Relaxed crystal structures

HfBeC (P-6m2), relaxed in r2SCAN:
{"group": "P-6m2", "cell": {"a": 3.172, "c": 3.45}, "sites": [["Hf", "1a", 0, 0, 0], ["Be", "1d", "1/3", "2/3", 0.5], ["C", "1f", "2/3", "1/3", 0.5]]}

TiBeC (P-6m2), relaxed in r2SCAN:
{"group": "P-6m2", "cell": {"a": 3.059, "c": 3.192}, "sites": [["Ti", "1a", 0, 0, 0], ["Be", "1d", "1/3", "2/3", 0.5], ["C", "1f", "2/3", "1/3", 0.5]]}

ScBeC (P-6m2), relaxed in PBEsol:
{"group": "P-6m2", "cell": {"a": 3.176, "c": 3.422}, "sites": [["Sc", "1a", 0, 0, 0], ["Be", "1d", "1/3", "2/3", 0.5], ["C", "1f", "2/3", "1/3", 0.5]]}

Sc2BeBC2 (Imm2), relaxed in r2SCAN:
{"group": "Imm2", "cell": {"a": 3.043, "b": 7.071, "c": 5.306}, "sites": [["Sc", "4d", 0, 0.253, 0.672], ["B", "2a", 0, 0, 0.0091], ["C", "2a", 0, 0, 0.324], ["Be", "2b", 0, 0.5, 0.003], ["C", "2b", 0, 0.5, 0.3486]]}

ScNbBe2C2 (P-6m2), relaxed in r2SCAN:
{"group": "P-6m2", "cell": {"a": 3.13, "c": 6.825}, "sites": [["Nb", "1a", 0, 0, 0], ["Sc", "1b", 0, 0, 0.5], ["Be", "2h", "1/3", "2/3", 0.2491], ["C", "2i", "2/3", "1/3", 0.2387]]}

ScZrBe2C2 (P-6m2), relaxed in r2SCAN:
{"group": "P-6m2", "cell": {"a": 3.201, "c": 6.97}, "sites": [["Zr", "1a", 0, 0, 0], ["Sc", "1b", 0, 0, 0.5], ["Be", "2h", "1/3", "2/3", 0.253], ["C", "2i", "2/3", "1/3", 0.2495]]}
